Relaxed structures: I4/mcm CuAl2(110) on Fd-3m LaRu2(111)

4 cells of CuAl2(110) on 3 of LaRu2(111), with [1-11] along [1-21]; the film is strained by −2.1% and −4.1% in the plane and +2.6% along its normal. The learned potential PET-MAD placed the film on the substrate, for up to three pairs of terminations. DFT then relaxed up to 6 Å on each side of the interface, with the rest of the substrate held and the rest of the film rigid, and the same atoms of each slab alone.

The interface (48 Al, 24 Cu, 18 La and 36 Ru atoms), relaxed in r2SCAN+rVV10:
126
Lattice="0 9.3785 0 -8.122 -4.6892 0 0 0 38.4" pbc="T T F"
La -5.418 -0.004 6.502
La -2.711 4.685 6.502
La -0.004 9.374 6.502
Ru -6.75 -2.367 8.01
Ru -2.713 0.001 8.014
Ru -6.774 2.333 8.014
Ru -4.043 2.322 8.01
Ru -1.36 2.333 8.014
Ru -5.42 4.69 8.014
Ru -0.005 4.69 8.014
Ru -4.067 7.023 8.014
Ru -1.336 7.012 8.01
La -5.427 -0.005 9.756
La -0.012 -0.004 9.756
La -2.719 4.685 9.756
Ru -2.719 -1.567 10.198
Ru -5.426 3.122 10.198
Ru -0.011 3.122 10.198
La -5.422 -3.129 10.835
La -2.714 1.561 10.835
La -0.007 6.25 10.835
Ru -6.768 -0.781 12.472
Ru -4.061 -0.781 12.472
Ru -1.354 -0.781 12.472
Ru -5.415 1.563 12.472
Ru 0 1.563 12.472
Ru -6.768 3.908 12.472
Ru -4.061 3.908 12.472
Ru -1.354 3.908 12.472
Ru -2.707 6.252 12.472
La -5.385 -3.087 14.048
La -8.079 1.574 14.052
La -2.666 1.581 14.056
Ru -8.047 -4.646 14.704
Ru -5.311 0.054 14.66
Ru -2.654 4.705 14.738
La -7.971 -1.472 15.268
La -2.691 -1.503 15.288
La -5.341 3.08 15.285
Ru -4.159 5.519 16.743
Ru -1.433 0.848 16.807
Ru -8.066 2.992 16.783
Ru -2.642 3.029 16.818
Ru -6.826 5.392 16.818
Ru -1.426 5.5 16.819
Ru -4.258 0.622 16.928
Ru -5.36 -1.675 17.062
Ru -6.788 0.867 17.067
La -8.071 -1.527 18.655
Al -2.852 4.732 18.74
Al -0.051 9.23 18.762
La -2.955 -1.454 18.982
Ru -2.67 1.513 19.036
La -5.412 2.829 18.958
Ru -5.236 5.86 19.112
Ru -0.225 6.595 19.122
Al -5.59 -1.635 20.734
Al -6.896 0.655 20.741
Al -1.3 0.825 20.903
Al -2.614 3.106 20.866
Al -6.76 5.336 20.921
Al -1.445 5.511 20.917
Al -4.063 0.759 21.429
Al -4.136 5.432 21.497
Al -0.06 7.73 21.533
Al -8.1 -1.572 22.049
Cu -4.059 -1.575 22.664
Cu -6.091 1.925 22.698
Cu -2.043 -0.45 22.811
Cu -4.1 3.1 22.766
Cu -2.08 4.286 22.948
Cu -6.071 -2.774 22.97
Cu -0.006 0.711 22.955
Cu -0.009 5.468 22.965
Al -6.03 -0.381 23.609
Al -2.126 1.876 23.625
Al -6.076 4.227 23.587
Al -2.078 6.646 23.585
Al -7.481 -2.728 25.036
Al -3.415 -0.401 24.952
Al -4.735 1.909 24.952
Al -7.453 1.952 25.005
Al -0.667 4.234 25.035
Al -3.441 4.296 25.017
Al -4.707 6.609 25.004
Al -0.68 8.917 25.031
Al -6.103 -0.415 26.331
Al -2.042 1.929 26.331
Al -6.103 4.274 26.331
Al -2.042 6.619 26.331
Cu -6.103 -2.759 27.162
Cu -4.073 -1.587 27.162
Cu -2.042 -0.414 27.162
Cu -0.012 0.758 27.162
Cu -6.103 1.93 27.162
Cu -4.073 3.103 27.162
Cu -2.042 4.275 27.162
Cu -0.012 5.447 27.162
Al -4.073 0.758 27.979
Al -0.012 3.103 27.979
Al -4.073 5.448 27.979
Al -0.012 7.792 27.979
Al -5.438 -1.571 29.312
Al -6.773 0.741 29.311
Al -1.377 0.774 29.312
Al -5.438 3.119 29.312
Al -2.712 3.086 29.311
Al -6.773 5.431 29.311
Al -1.377 5.463 29.312
Al -2.712 7.775 29.311
Al -4.078 0.754 30.678
Al -0.017 3.099 30.678
Al -4.078 5.444 30.678
Al -0.017 7.788 30.678
Cu -6.107 -2.763 31.461
Cu -4.077 -1.59 31.459
Cu -2.046 -0.418 31.461
Cu -0.016 0.754 31.459
Cu -6.107 1.927 31.461
Cu -4.077 3.099 31.459
Cu -2.046 4.271 31.461
Cu -0.016 5.444 31.459
Al -6.108 -0.418 31.993
Al -2.047 1.927 31.993
Al -6.108 4.272 31.993
Al -2.047 6.616 31.993

The strained slab of I4/mcm CuAl2(110) alone (48 Al and 24 Cu atoms), relaxed in r2SCAN+rVV10:
72
Lattice="0 9.3785 0 -8.122 -4.6892 0 0 0 25.6" pbc="T T F"
Al -5.455 -1.61 7.152
Al -6.781 0.706 7.152
Al -1.395 0.734 7.152
Al -5.455 3.079 7.153
Al -2.721 3.051 7.152
Al -6.781 5.395 7.152
Al -1.395 5.424 7.153
Al -2.721 7.74 7.152
Al -4.088 0.721 8.337
Al -0.027 3.065 8.335
Al -4.088 5.41 8.335
Al -0.027 7.754 8.335
Cu -6.119 -2.796 9.341
Cu -4.088 -1.624 9.329
Cu -2.058 -0.452 9.341
Cu -0.027 0.721 9.329
Cu -6.119 1.893 9.341
Cu -4.088 3.066 9.329
Cu -2.058 4.237 9.341
Cu -0.027 5.41 9.329
Al -6.119 -0.452 10.074
Al -2.058 1.893 10.074
Al -6.119 4.238 10.074
Al -2.058 6.582 10.073
Al -7.493 -2.763 11.485
Al -3.432 -0.418 11.485
Al -7.493 1.927 11.485
Al -4.74 1.857 11.484
Al -0.679 4.202 11.484
Al -3.432 4.271 11.485
Al -4.74 6.547 11.484
Al -0.679 8.891 11.484
Al -6.114 -0.453 12.798
Al -2.054 1.891 12.798
Al -6.114 4.236 12.798
Al -2.054 6.581 12.798
Cu -6.114 -2.797 13.629
Cu -4.084 -1.625 13.629
Cu -2.053 -0.453 13.629
Cu -0.023 0.72 13.629
Cu -6.114 1.892 13.629
Cu -4.084 3.064 13.629
Cu -2.053 4.237 13.629
Cu -0.023 5.409 13.629
Al -4.084 0.72 14.447
Al -0.023 3.065 14.447
Al -4.084 5.41 14.447
Al -0.023 7.754 14.447
Al -5.45 -1.609 15.779
Al -6.785 0.703 15.779
Al -1.389 0.736 15.779
Al -2.724 3.048 15.779
Al -5.45 3.08 15.779
Al -6.785 5.393 15.779
Al -1.389 5.425 15.779
Al -2.724 7.737 15.779
Al -4.089 0.716 17.145
Al -0.028 3.061 17.145
Al -4.089 5.405 17.145
Al -0.028 7.75 17.145
Cu -6.119 -2.801 17.928
Cu -4.088 -1.628 17.926
Cu -2.058 -0.456 17.928
Cu -0.027 0.716 17.926
Cu -6.119 1.889 17.928
Cu -4.088 3.061 17.926
Cu -2.058 4.233 17.928
Cu -0.027 5.405 17.926
Al -6.12 -0.456 18.46
Al -2.059 1.889 18.46
Al -6.12 4.234 18.46
Al -2.059 6.578 18.46

The interface (48 Al, 24 Cu, 18 La and 36 Ru atoms), relaxed in r2SCAN+rVV10:
126
Lattice="0 9.3785 0 -8.122 -4.6892 0 0 0 40.32" pbc="T T F"
La -5.418 -0.004 7.439
La -2.711 4.685 7.439
La -0.004 9.374 7.439
Ru -6.75 -2.367 8.947
Ru -4.043 2.322 8.947
Ru -1.336 7.012 8.947
Ru -2.713 0.001 8.95
Ru -6.774 2.333 8.95
Ru -1.36 2.333 8.95
Ru -5.42 4.69 8.95
Ru -0.005 4.69 8.95
Ru -4.067 7.023 8.95
La -5.427 -0.005 10.692
La -0.012 -0.004 10.692
La -2.719 4.685 10.692
Ru -2.719 -1.567 11.134
Ru -5.426 3.122 11.134
Ru -0.011 3.122 11.134
La -5.422 -3.129 11.771
La -2.714 1.561 11.771
La -0.007 6.25 11.771
Ru -6.768 -0.781 13.408
Ru -4.061 -0.781 13.408
Ru -1.354 -0.781 13.408
Ru -5.415 1.563 13.408
Ru 0 1.563 13.408
Ru -6.768 3.908 13.408
Ru -4.061 3.908 13.408
Ru -1.354 3.908 13.408
Ru -2.707 6.252 13.408
La -5.397 -3.066 15.007
La -2.65 1.568 15.012
La -8.106 1.586 15.107
Ru -5.312 0.105 15.549
Ru -8.018 4.745 15.549
Ru -2.702 4.696 15.566
La -7.988 -1.501 16.175
La -2.595 -1.487 16.171
La -5.396 3.156 16.242
Ru -3.93 5.668 17.535
Ru -2.431 3.131 17.568
Ru -1.262 0.756 17.83
Ru -5.358 -1.51 17.852
Ru -4.345 0.742 17.862
Ru -6.891 5.276 17.878
Ru -6.814 0.952 18.124
Ru -7.986 3.023 18.093
Ru -1.447 5.41 18.327
La -8.065 -1.698 19.539
La -2.772 -1.473 19.537
Ru -2.811 1.496 19.694
La -4.308 3.754 19.658
Ru -5.488 6.174 19.735
Cu -5.397 0.702 20.271
Cu -7.495 4.346 20.263
Ru -7.835 1.714 20.43
Al -1.755 5.228 21.065
Al -5.696 -1.554 21.623
Al -1.492 0.518 21.62
Al -6.088 2.739 21.854
Cu -1.823 2.917 22.032
Cu -3.788 6.33 22.049
Cu -3.895 1.591 22.088
Cu -5.973 5.198 22.096
Cu -7.796 -0.478 22.163
Cu -1.588 7.543 22.163
Al -3.849 4.017 22.924
Al -7.803 -2.814 22.961
Al -3.622 -0.673 22.97
Al -7.96 1.642 23.161
Al -5.174 -2.962 24.233
Al -2.437 1.686 24.221
Al -6.497 -0.635 24.304
Al -5.166 1.686 24.276
Al -6.526 4.063 24.273
Al -1.126 4.06 24.273
Al -2.447 6.366 24.275
Al -1.089 8.746 24.297
Al -7.863 -2.968 25.615
Al -3.795 -0.649 25.625
Al -3.813 4.041 25.589
Al -7.87 1.699 25.795
Cu -1.781 2.875 26.445
Cu -5.833 5.224 26.442
Cu -7.87 -0.654 26.499
Cu -5.819 0.521 26.453
Cu -3.797 1.704 26.451
Cu -7.868 4.069 26.456
Cu -3.807 6.381 26.454
Cu -1.788 7.571 26.488
Al -5.838 -1.816 27.294
Al -1.777 0.529 27.294
Al -5.838 2.874 27.294
Al -1.777 5.218 27.294
Al -7.214 -4.129 28.613
Al -3.153 -1.784 28.613
Al -4.471 0.501 28.615
Al -7.214 0.561 28.613
Al -0.411 2.845 28.615
Al -3.153 2.905 28.613
Al -4.471 5.19 28.615
Al -0.411 7.535 28.615
Al -5.848 -1.814 29.993
Al -1.788 0.531 29.993
Al -5.848 2.875 29.993
Al -1.788 5.22 29.993
Cu -7.877 -0.641 30.759
Cu -5.846 0.531 30.758
Cu -3.816 1.704 30.759
Cu -1.785 2.876 30.758
Cu -7.877 4.048 30.759
Cu -5.846 5.22 30.758
Cu -3.816 6.393 30.759
Cu -1.785 7.565 30.758
Al -7.878 -2.987 31.745
Al -3.817 -0.643 31.745
Al -7.878 1.702 31.745
Al -3.817 4.047 31.745
Al -5.173 -2.982 32.951
Al -6.519 -0.649 32.951
Al -1.112 -0.637 32.951
Al -5.173 1.707 32.951
Al -2.458 1.695 32.951
Al -6.519 4.04 32.951
Al -1.112 4.052 32.951
Al -2.458 6.384 32.951

The strained slab of I4/mcm CuAl2(110) alone (48 Al and 24 Cu atoms), relaxed in r2SCAN+rVV10:
72
Lattice="0 9.3785 0 -8.122 -4.6892 0 0 0 25.6" pbc="T T F"
Al -5.879 -1.843 7.079
Al -1.818 0.501 7.079
Al -5.879 2.846 7.079
Al -1.818 5.191 7.079
Cu -5.879 0.501 7.65
Cu -1.819 2.846 7.65
Cu -1.819 7.535 7.65
Cu -7.91 -0.671 7.664
Cu -3.849 1.673 7.664
Cu -7.91 4.018 7.664
Cu -5.879 5.191 7.65
Cu -3.849 6.363 7.664
Al -7.91 -3.016 8.468
Al -3.849 -0.671 8.467
Al -7.91 1.673 8.467
Al -3.849 4.018 8.468
Al -5.218 -2.996 9.809
Al -6.538 -0.69 9.808
Al -1.157 -0.652 9.808
Al -5.218 1.693 9.809
Al -2.477 1.654 9.809
Al -6.538 3.999 9.809
Al -1.157 4.037 9.808
Al -2.477 6.344 9.808
Al -7.908 -3.015 11.148
Al -3.847 -0.671 11.148
Al -7.908 1.674 11.148
Al -3.847 4.018 11.148
Cu -7.908 -0.671 11.98
Cu -5.877 0.501 11.972
Cu -3.847 1.673 11.98
Cu -1.816 2.846 11.972
Cu -7.908 4.018 11.98
Cu -5.878 5.191 11.973
Cu -3.847 6.363 11.98
Cu -1.817 7.535 11.972
Al -5.876 -1.843 12.802
Al -1.815 0.501 12.802
Al -5.876 2.846 12.802
Al -1.815 5.191 12.802
Al -7.253 -4.156 14.121
Al -3.192 -1.812 14.121
Al -7.253 0.533 14.121
Al -4.51 0.473 14.123
Al -0.449 2.818 14.123
Al -3.192 2.878 14.121
Al -4.51 5.162 14.123
Al -0.449 7.507 14.123
Al -5.887 -1.842 15.501
Al -1.826 0.503 15.501
Al -5.887 2.848 15.501
Al -1.826 5.192 15.501
Cu -7.915 -0.668 16.268
Cu -5.884 0.504 16.266
Cu -3.854 1.676 16.268
Cu -1.823 2.848 16.266
Cu -7.915 4.021 16.268
Cu -5.884 5.193 16.266
Cu -3.854 6.366 16.268
Cu -1.823 7.537 16.266
Al -7.916 -3.015 17.254
Al -3.855 -0.67 17.254
Al -7.916 1.674 17.254
Al -3.855 4.019 17.254
Al -5.212 -3.009 18.459
Al -6.557 -0.677 18.46
Al -1.151 -0.665 18.459
Al -5.212 1.68 18.459
Al -2.496 1.668 18.46
Al -6.557 4.012 18.46
Al -1.151 4.024 18.459
Al -2.496 6.357 18.46

The interface (48 Al, 24 Cu, 18 La and 36 Ru atoms), relaxed in r2SCAN+rVV10:
126
Lattice="0 9.3785 0 -8.122 -4.6892 0 0 0 38.4" pbc="T T F"
La -8.118 1.558 6.541
La -2.703 1.558 6.541
La -5.41 6.247 6.541
Ru -8.101 -1.575 6.568
Ru -5.393 3.115 6.568
Ru -2.686 7.804 6.568
Ru -6.669 -0.725 8.322
Ru -4.145 -0.737 8.322
Ru -1.254 -0.725 8.322
Ru -5.418 1.444 8.315
Ru -0.003 1.444 8.315
Ru -6.852 3.952 8.322
Ru -3.961 3.965 8.322
Ru -1.438 3.952 8.322
Ru -2.711 6.133 8.315
La -2.709 1.56 9.998
La -5.417 6.25 9.998
La -0.002 6.25 9.998
Ru -5.415 -0.007 10.693
Ru -2.707 4.682 10.693
Ru 0 9.372 10.693
La -5.416 3.12 11.086
La -0.001 3.12 11.086
La -2.708 7.81 11.086
Ru -6.768 -3.908 12.81
Ru -5.415 -1.563 12.81
Ru -6.768 0.782 12.81
Ru -4.061 0.781 12.81
Ru -1.354 0.781 12.81
Ru -2.707 3.126 12.81
Ru -4.061 5.471 12.81
Ru -1.354 5.471 12.81
Ru 0 7.815 12.81
La -2.709 -1.531 14.368
La -0.004 3.15 14.363
La -5.423 3.159 14.352
Ru -5.389 -3.039 15.13
Ru -2.692 1.584 15.138
Ru -0.048 6.291 15.212
La -2.756 4.777 15.544
La -8.084 -4.654 15.559
La -5.475 0.012 15.566
Ru -4.087 2.331 17.131
Ru -6.847 -2.304 17.18
Ru -2.692 -0.007 17.191
Ru -6.726 2.347 17.192
Ru -1.352 2.43 17.156
Ru -5.385 4.668 17.177
Ru -4.106 -2.232 17.328
Ru -0.104 4.727 17.342
Ru -1.364 7.165 17.262
La -2.941 4.871 18.847
La -5.529 -0.2 18.939
La -7.691 4.874 18.944
Al -2.717 1.59 19.126
Al -8.117 1.736 19.229
Al -5.313 2.862 19.23
Al -0.219 3.187 19.32
Al -2.468 -1.275 19.396
Al -4.433 -2.4 20.765
Al -5.373 4.465 21.155
Al -1.173 1.539 21.256
Cu -3.445 2.728 21.318
Al -6.992 -1.921 21.638
Al -3.428 0.164 21.656
Al -7.342 2.641 21.686
Al -3.112 5.045 22.256
Cu -1.245 8.652 22.547
Cu -7.272 0.334 22.594
Cu -5.202 1.559 22.641
Cu -1.196 3.687 22.634
Cu -7.312 5.071 22.593
Cu -3.185 7.384 22.894
Cu -5.257 6.185 22.97
Al -5.262 -0.763 23.534
Al -1.077 6.237 23.501
Al -5.236 3.759 23.67
Al -1.242 1.507 23.759
Al -7.94 -0.824 24.843
Al -6.632 1.533 24.84
Al -7.947 3.848 24.841
Al -2.564 -0.791 24.932
Al -3.928 1.52 24.889
Al -2.512 3.826 24.882
Al -6.659 -3.136 24.963
Al -3.827 6.13 24.985
Al -5.253 -0.843 26.265
Al -1.192 1.501 26.265
Al -5.253 3.846 26.265
Al -1.192 6.191 26.265
Cu -7.283 0.33 27.097
Cu -5.253 1.502 27.096
Cu -3.222 2.674 27.097
Cu -1.192 3.847 27.096
Cu -7.283 5.019 27.097
Cu -5.253 6.191 27.096
Cu -3.222 7.364 27.097
Cu -1.192 8.536 27.096
Al -7.283 -2.014 27.914
Al -3.222 0.33 27.914
Al -7.283 2.675 27.914
Al -3.222 5.019 27.914
Al -4.588 -1.999 29.246
Al -5.923 0.313 29.246
Al -0.527 0.346 29.246
Al -4.588 2.69 29.246
Al -1.862 2.658 29.246
Al -5.923 5.002 29.246
Al -0.527 5.035 29.246
Al -1.862 7.347 29.246
Al -7.288 -2.018 30.613
Al -3.227 0.326 30.613
Al -7.288 2.671 30.613
Al -3.227 5.015 30.613
Cu -7.287 0.326 31.393
Cu -5.257 1.498 31.395
Cu -3.227 2.671 31.393
Cu -1.196 3.843 31.395
Cu -7.287 5.015 31.393
Cu -5.257 6.188 31.395
Cu -3.227 7.36 31.393
Cu -1.196 8.532 31.395
Al -5.258 -0.846 31.927
Al -1.197 1.499 31.927
Al -5.258 3.843 31.927
Al -1.197 6.188 31.927
